Relaxed structures: P42/m PdS(101) on Pm-3m SrTiO3(110)

1 cell of PdS(101) on 3 of SrTiO3(110), with [010] along [1-11]; the film is strained by +4.8% and +3.5% in the plane and −5.1% along its normal. The learned potential PET-MAD placed the film on the substrate, for up to three pairs of terminations. DFT then relaxed up to 6 Å on each side of the interface, with the rest of the substrate held and the rest of the film rigid, and the same atoms of each slab alone.

The interface (63 O, 40 Pd, 40 S, 21 Sr and 21 Ti atoms), relaxed in r2SCAN+rVV10:
185
Lattice="3.902 5.5182 0 -7.804 5.5182 0 0 0 56" pbc="T T F"
O -5.85 4.438 7.345
O -1.948 4.438 7.345
O 1.954 4.438 7.345
O 0.002 2.602 8.251
O -3.9 8.12 8.251
O 0.002 8.12 8.251
Sr 0.002 0.075 8.427
Ti -1.95 3.034 8.374
Ti 1.952 3.034 8.374
Sr -3.901 5.593 8.427
Sr 0.001 5.593 8.427
Ti -1.95 8.552 8.374
O -5.852 6.721 9.664
O -1.95 6.721 9.664
O 1.952 6.721 9.664
O -1.952 3.964 9.924
O 1.951 3.964 9.924
O -1.952 9.482 9.924
Sr -3.901 2.793 11.197
Sr 0.001 2.793 11.197
O -3.902 5.501 11.159
O 0 5.502 11.159
Ti -5.851 5.583 11.151
Ti -1.949 5.583 11.151
Ti 1.953 5.583 11.151
Sr -3.901 8.312 11.197
O -3.902 11.02 11.159
O -1.951 1.38 12.544
O -5.853 4.139 12.544
O -1.951 4.139 12.544
O 1.951 4.139 12.544
O -5.853 6.898 12.544
O -1.951 6.898 12.544
Sr 0 0 13.923
O -3.902 2.759 13.923
Ti -1.951 2.759 13.923
O 0 2.759 13.923
Ti 1.951 2.759 13.923
Sr -3.902 5.518 13.923
Sr 0 5.518 13.923
O -3.902 8.277 13.923
Ti -1.951 8.277 13.923
O -1.951 1.38 15.303
O -5.853 4.139 15.303
O -1.951 4.139 15.303
O 1.951 4.139 15.303
O -5.853 6.898 15.303
O -1.951 6.898 15.303
O 0 0 16.682
Sr -3.902 2.759 16.682
Sr 0 2.759 16.682
Ti -5.853 5.518 16.682
O -3.902 5.518 16.682
Ti -1.951 5.518 16.682
O 0 5.518 16.682
Ti 1.951 5.518 16.682
Sr -3.902 8.277 16.682
O -1.951 1.38 18.062
O -5.853 4.139 18.062
O -1.951 4.139 18.062
O 1.951 4.139 18.062
O -5.853 6.898 18.062
O -1.951 6.898 18.062
Sr 0 0 19.442
O -3.902 2.759 19.442
Ti -1.951 2.759 19.442
O 0 2.759 19.442
Ti 1.951 2.759 19.442
Sr -3.902 5.518 19.442
Sr 0 5.518 19.442
O -3.902 8.277 19.442
Ti -1.951 8.277 19.442
O -5.845 4.195 20.708
O 1.959 4.143 20.79
O -1.96 4.159 20.761
O -1.945 1.415 20.901
O -5.843 6.917 20.882
O -1.967 6.943 20.916
Sr -3.884 2.781 22.128
Sr 0.028 2.76 22.14
O 0.007 5.478 22.11
Sr -3.958 8.247 22.132
O -3.889 5.447 22.228
Ti -5.851 5.516 22.208
Ti -1.935 5.546 22.229
Ti 1.916 5.547 22.216
O 3.885 5.515 22.189
O -2.055 9.345 23.254
O -1.835 3.927 23.406
O 1.961 3.923 23.473
O -5.826 6.6 23.749
O -1.893 6.579 23.806
O 1.86 6.586 23.807
O 0.009 8.254 24.681
Ti -1.941 2.852 24.841
Ti -1.911 8.403 24.795
Sr -3.954 10.947 24.84
O -0.023 2.491 24.868
Ti 1.932 2.811 24.908
O -3.883 8.074 24.965
Sr -3.806 5.535 25.106
Sr -0.016 5.465 25.238
O -5.792 4.424 25.744
O -2.002 4.125 26.146
O 1.81 3.981 26.23
S -0.454 7.564 27.49
Pd -2.155 9.272 27.648
S -7.663 5.426 27.685
Pd -2.198 3.01 28.004
Pd 1.821 4.965 28.144
S -0.434 4.433 28.982
S -4.868 6.502 29.318
Pd -1.425 6.531 29.347
Pd 0.614 1.226 29.457
S -1.759 1.303 29.483
S -2.305 8.68 29.785
Pd -4.512 8.525 30.526
Pd -4.395 4.542 30.585
S -2.368 5.591 31.229
S 1.116 2.449 31.312
Pd -0.588 4.042 31.402
Pd 1.576 6.511 31.699
S 3.367 4.933 31.895
S -0.088 8.132 31.921
Pd -6.343 5.995 32.626
Pd -2.278 7.497 32.667
S -4.488 7.261 33.524
S -1.104 3.78 33.687
Pd -3.453 3.908 33.757
Pd 2.402 3.911 33.756
S -1.895 9.554 33.826
S 1.486 6.08 33.989
Pd -0.726 5.84 34.843
Pd -0.558 1.823 34.887
S 1.444 2.914 35.626
S -2.916 5.2 35.613
Pd -4.598 6.835 35.82
Pd -2.404 9.333 36.076
S 3.719 5.448 36.282
S -0.642 7.738 36.269
Pd -2.542 3.307 37.009
Pd 1.524 4.809 37.05
S -0.686 4.572 37.907
Pd 0.349 1.22 38.14
S -5.106 6.61 38.07
Pd -1.6 6.741 38.139
S 1.907 6.866 38.209
S -2.516 8.909 38.372
Pd -4.729 8.669 39.226
Pd -4.56 4.653 39.271
S 0.886 2.511 39.996
S -2.558 5.744 40.009
Pd -0.796 4.147 40.204
Pd 1.398 6.645 40.459
S 3.16 5.049 40.652
S -0.283 8.278 40.665
Pd -6.544 6.137 41.392
Pd -2.478 7.639 41.433
S -4.688 7.402 42.291
S -1.304 3.922 42.454
Pd -3.653 4.049 42.523
Pd 2.201 4.052 42.523
S -2.095 9.695 42.592
S 1.286 6.221 42.756
Pd -0.927 5.981 43.609
Pd -0.758 1.965 43.654
S 1.223 3.05 44.369
S -3.141 5.364 44.354
Pd -4.842 6.976 44.578
Pd -2.635 9.435 44.844
S -0.857 7.87 45.041
S 3.5 5.581 45.069
Pd -2.763 3.422 45.729
Pd 1.321 4.968 45.79
S -0.916 4.769 46.478
S -5.44 6.699 46.8
Pd -1.829 6.882 46.924
Pd 0.051 1.288 46.98
S 1.62 7.003 47.04
S -2.819 8.975 47.146
Pd -4.744 4.719 47.657
Pd -5.132 8.816 47.695
Pd -1.124 4.236 48.619
S 0.618 2.798 48.675
S -2.919 5.701 48.652

The strained slab of P42/m PdS(101) alone (40 Pd and 40 S atoms), relaxed in r2SCAN+rVV10:
80
Lattice="3.902 5.5182 0 -7.804 5.5182 0 0 0 34.56" pbc="T T F"
S -3.829 10.713 6.702
S -0.285 7.752 6.766
Pd -2.071 9.263 6.801
Pd -2.354 3.209 7.722
Pd 1.923 4.699 7.67
S -0.381 4.507 8.279
S -4.833 6.478 8.401
Pd 0.637 1.15 8.451
Pd -1.382 6.608 8.52
S -1.671 1.256 8.606
S -2.31 8.717 8.93
Pd -4.541 8.512 9.612
Pd -4.359 4.553 9.716
S 1.096 2.378 10.359
S -2.347 5.614 10.383
Pd -0.568 4.057 10.575
Pd 1.61 6.491 10.831
S 3.373 4.912 11.034
S -0.072 8.117 11.057
Pd -6.346 5.995 11.767
Pd -2.28 7.497 11.808
S -4.49 7.26 12.665
S -1.106 3.78 12.828
Pd -3.455 3.908 12.898
Pd 2.399 3.911 12.897
S -1.897 9.554 12.967
S 1.484 6.079 13.13
Pd -0.56 1.823 14.028
Pd -0.729 5.84 13.984
S 1.441 2.914 14.767
S -2.918 5.199 14.754
Pd -4.601 6.835 14.962
Pd -2.406 9.333 15.217
S 3.716 5.448 15.423
S -0.644 7.738 15.41
Pd -2.544 3.307 16.15
Pd 1.522 4.809 16.191
S -0.688 4.572 17.049
S -5.108 6.61 17.212
Pd 0.347 1.219 17.281
Pd -1.603 6.741 17.28
S 1.905 6.865 17.35
S -2.518 8.909 17.514
Pd -4.562 4.653 18.412
Pd -4.731 8.669 18.367
S 0.884 2.511 19.137
S -2.561 5.744 19.15
Pd -0.799 4.147 19.345
Pd 1.396 6.645 19.6
S 3.158 5.049 19.793
S -0.286 8.278 19.806
Pd -6.546 6.136 20.534
Pd -2.48 7.638 20.575
S -4.69 7.402 21.432
S -1.306 3.921 21.595
Pd -3.655 4.049 21.664
Pd 2.199 4.052 21.664
S -2.097 9.695 21.733
S 1.284 6.221 21.897
Pd -0.76 1.965 22.795
Pd -0.929 5.981 22.75
S 1.221 3.05 23.51
S -3.143 5.364 23.495
Pd -4.844 6.976 23.719
Pd -2.637 9.435 23.985
S 3.498 5.58 24.21
S -0.859 7.87 24.182
Pd -2.765 3.421 24.87
Pd 1.319 4.968 24.931
S -0.919 4.769 25.62
S -5.443 6.699 25.941
Pd 0.049 1.288 26.121
Pd -1.831 6.882 26.065
S 1.618 7.003 26.181
S -2.821 8.975 26.287
Pd -4.746 4.719 26.798
Pd -5.134 8.816 26.836
S 0.616 2.798 27.816
Pd -1.126 4.235 27.76
S -2.921 5.701 27.794

The interface (63 O, 40 Pd, 40 S, 21 Sr and 21 Ti atoms), relaxed in r2SCAN+rVV10:
185
Lattice="3.902 5.5182 0 -7.804 5.5182 0 0 0 56" pbc="T T F"
O -5.85 4.438 7.255
O -1.948 4.438 7.255
O 1.954 4.438 7.255
O 0.002 2.602 8.161
O -3.9 8.12 8.161
O 0.002 8.12 8.161
Sr 0.002 0.075 8.337
Ti -1.95 3.034 8.284
Ti 1.952 3.034 8.284
Sr -3.901 5.593 8.337
Sr 0.001 5.593 8.337
Ti -1.95 8.552 8.284
O -5.852 6.721 9.574
O -1.95 6.721 9.574
O 1.952 6.721 9.574
O -1.952 3.964 9.834
O 1.951 3.964 9.834
O -1.952 9.482 9.834
Sr -3.901 2.793 11.107
Sr 0.001 2.793 11.107
O -3.902 5.501 11.069
O 0 5.502 11.069
Ti -5.851 5.583 11.061
Ti -1.949 5.583 11.061
Ti 1.953 5.583 11.061
Sr -3.901 8.312 11.107
O -3.902 11.02 11.069
O -1.951 1.38 12.454
O -5.853 4.139 12.454
O -1.951 4.139 12.454
O 1.951 4.139 12.454
O -5.853 6.898 12.454
O -1.951 6.898 12.454
Sr 0 0 13.834
O -3.902 2.759 13.834
Ti -1.951 2.759 13.834
O 0 2.759 13.834
Ti 1.951 2.759 13.834
Sr -3.902 5.518 13.834
Sr 0 5.518 13.834
O -3.902 8.277 13.834
Ti -1.951 8.277 13.834
O -1.951 1.38 15.213
O -5.853 4.139 15.213
O -1.951 4.139 15.213
O 1.951 4.139 15.213
O -5.853 6.898 15.213
O -1.951 6.898 15.213
O 0 0 16.593
Sr -3.902 2.759 16.593
Sr 0 2.759 16.593
Ti -5.853 5.518 16.593
O -3.902 5.518 16.593
Ti -1.951 5.518 16.593
O 0 5.518 16.593
Ti 1.951 5.518 16.593
Sr -3.902 8.277 16.593
O -1.951 1.38 17.972
O -5.853 4.139 17.972
O -1.951 4.139 17.972
O 1.951 4.139 17.972
O -5.853 6.898 17.972
O -1.951 6.898 17.972
Sr 0 0 19.352
O -3.902 2.759 19.352
Ti -1.951 2.759 19.352
O 0 2.759 19.352
Ti 1.951 2.759 19.352
Sr -3.902 5.518 19.352
Sr 0 5.518 19.352
O -3.902 8.277 19.352
Ti -1.951 8.277 19.352
O -5.867 4.173 20.644
O -1.94 4.131 20.703
O 1.953 4.187 20.682
O -1.951 1.409 20.805
O -5.852 6.937 20.791
O -1.961 6.912 20.777
Sr 0.03 2.741 22.037
O -3.892 5.437 22.133
O 0.012 5.497 22.078
Ti 1.933 5.512 22.066
O 3.868 5.525 22.138
Ti -1.948 5.577 22.113
Sr -3.911 8.249 22.107
Sr -0.053 8.294 22.077
Ti -5.856 5.506 22.171
O 1.918 3.944 23.334
O -2.017 9.43 23.255
O -1.828 3.985 23.419
O -5.834 6.682 23.633
O -1.942 6.698 23.582
O 1.891 6.681 23.711
Ti -1.982 2.773 24.703
O 0.009 8.264 24.724
Sr 3.857 5.534 24.843
Ti 1.946 2.958 24.869
Sr -0.044 5.456 24.943
Sr -3.847 5.605 24.889
O -3.906 8.155 24.909
Ti -1.964 8.504 24.94
O -0.021 2.571 24.971
O -5.88 4.557 25.757
O 1.959 4.322 25.952
O -2.118 4.064 26.179
S -1.481 6.975 26.949
S -2.865 3.951 27.636
Pd -5.194 3.763 27.807
Pd 0.615 7.16 28.244
Pd -3.28 6.181 28.257
S 0.284 4.916 28.868
S -3.361 8.515 28.897
Pd 2.368 4.013 29.173
Pd 0.677 1.046 29.471
S -1.353 2.069 29.561
S -5.105 5.429 29.551
Pd -1.497 4.343 30.315
Pd -1.512 8.702 30.44
S -2.003 6.504 31.228
S 2.389 4.548 31.38
Pd -4.338 6.702 31.433
Pd 1.463 6.698 31.418
S -3.329 3.343 31.523
S -6.685 6.854 31.719
Pd 0.6 3.494 32.532
Pd -3.361 10.192 32.576
S 0.473 5.771 33.302
S -3.723 7.942 33.315
Pd -1.629 6.813 33.51
Pd -3.253 3.911 33.765
S -1.162 2.782 33.958
S -5.354 4.952 33.971
Pd 2.383 6.05 34.698
Pd -5.482 7.234 34.739
S 1.808 3.879 35.596
Pd -0.541 4.018 35.828
S -1.586 7.367 35.76
Pd -2.49 9.538 35.829
S -7.294 6.188 35.898
S -2.891 4.158 36.061
Pd -3.402 6.324 36.915
Pd 0.44 7.504 36.96
S 0.079 5.253 37.698
S -3.529 8.601 37.685
Pd 2.172 4.125 37.893
Pd 0.549 1.223 38.148
S -5.164 5.612 38.341
S -1.552 2.264 38.354
Pd -1.68 4.546 39.123
Pd -1.619 8.88 39.081
S -2.194 6.708 39.98
S 2.215 4.678 40.143
Pd -4.543 6.848 40.212
Pd 1.312 6.85 40.212
S -3.492 3.499 40.281
S 0.911 1.47 40.445
Pd 0.4 3.636 41.298
Pd -3.562 10.334 41.343
S 0.273 5.913 42.068
S -3.923 8.083 42.081
Pd -1.83 6.954 42.276
Pd -3.453 4.053 42.531
S -1.362 2.923 42.724
S -5.554 5.093 42.737
Pd 2.182 6.191 43.465
Pd -5.682 7.376 43.506
S 1.585 4.02 44.297
S -1.783 7.539 44.501
Pd -0.736 4.188 44.589
Pd -2.649 9.712 44.622
S 0.315 0.824 44.691
S -3.085 4.373 44.814
Pd -3.618 6.52 45.671
Pd 0.217 7.739 45.711
S -0.034 5.509 46.406
S -3.76 8.827 46.49
Pd 1.988 4.319 46.558
Pd 0.371 1.488 46.9
S -5.405 5.848 47.231
S -1.957 2.562 47.296
Pd -1.754 4.915 47.78
Pd -1.598 8.964 47.816
Pd -4.052 7.413 48.279
S -3.28 3.398 48.756
S -1.962 6.891 48.901

The strained slab of P42/m PdS(101) alone (40 Pd and 40 S atoms), relaxed in r2SCAN+rVV10:
80
Lattice="3.902 5.5182 0 -7.804 5.5182 0 0 0 35.84" pbc="T T F"
S -1.453 6.969 7.017
S -3.248 3.884 7.179
Pd -1.566 9.16 7.694
Pd -3.281 6.033 8.211
Pd 0.538 7.191 8.27
S 0.259 4.935 8.832
S -3.457 8.369 8.889
Pd 2.274 3.939 9.195
Pd 0.652 1.142 9.446
S -1.414 2.163 9.529
S -5.191 5.378 9.498
Pd -1.571 4.394 10.232
Pd -1.599 8.683 10.394
S -2.073 6.518 11.187
S 2.33 4.593 11.353
Pd -4.41 6.707 11.389
Pd 1.41 6.749 11.375
S -3.403 3.38 11.465
S -6.737 6.873 11.672
Pd 0.535 3.514 12.479
Pd -3.426 10.212 12.524
S 0.409 5.791 13.249
S -3.787 7.961 13.262
Pd -1.694 6.832 13.457
Pd -3.318 3.931 13.712
S -1.227 2.801 13.905
S -5.418 4.972 13.918
Pd 2.318 6.069 14.645
Pd -5.547 7.254 14.686
S 1.743 3.898 15.543
S -1.651 7.386 15.707
S 0.446 0.689 15.845
Pd -0.606 4.037 15.776
Pd -2.555 9.558 15.776
S -2.956 4.178 16.008
Pd -3.467 6.344 16.862
Pd 0.376 7.524 16.907
S 0.015 5.273 17.645
S -3.593 8.621 17.632
Pd 2.108 4.144 17.84
Pd 0.484 1.242 18.095
S -1.617 2.283 18.301
S -5.229 5.631 18.288
Pd -1.684 8.899 19.028
Pd -1.745 4.565 19.07
S -2.259 6.728 19.927
S 2.151 4.698 20.09
S -3.557 3.519 20.229
Pd -4.608 6.867 20.159
Pd 1.247 6.87 20.159
S 0.846 1.49 20.392
Pd 0.335 3.655 21.245
Pd -3.626 10.353 21.29
S 0.208 5.933 22.015
S -3.987 8.103 22.028
Pd -1.894 6.974 22.223
Pd -3.518 4.072 22.478
S -1.427 2.943 22.671
S -5.619 5.113 22.684
Pd 2.118 6.211 23.412
Pd -5.747 7.395 23.453
S 1.521 4.04 24.244
S -1.847 7.558 24.448
Pd -0.801 4.208 24.537
S 0.251 0.844 24.638
Pd -2.714 9.731 24.569
S -3.15 4.393 24.761
Pd -3.683 6.54 25.618
Pd 0.152 7.759 25.659
S -0.099 5.529 26.353
S -3.825 8.846 26.437
Pd 1.924 4.338 26.505
Pd 0.306 1.508 26.847
S -2.022 2.582 27.243
S -5.47 5.867 27.178
Pd -1.819 4.935 27.727
Pd -1.663 8.983 27.763
Pd -4.116 7.432 28.227
S -3.345 3.418 28.703
S -2.027 6.911 28.849
